Relaxed crystal structures

Y2GaTe (P63/mmc), relaxed in r2SCAN+rVV10:
{"group": "P6_3/mmc", "cell": {"a": 4.089, "c": 15.419}, "sites": [["Y", "4f", "1/3", "2/3", 0.629], ["Ga", "2c", "1/3", "2/3", 0.25], ["Te", "2a", 0, 0, 0]]}

Y2GaTe (P63/mmc), relaxed in PBEsol:
{"group": "P6_3/mmc", "cell": {"a": 4.025, "c": 15.399}, "sites": [["Y", "4f", "1/3", "2/3", 0.6276], ["Ga", "2c", "1/3", "2/3", 0.25], ["Te", "2a", 0, 0, 0]]}
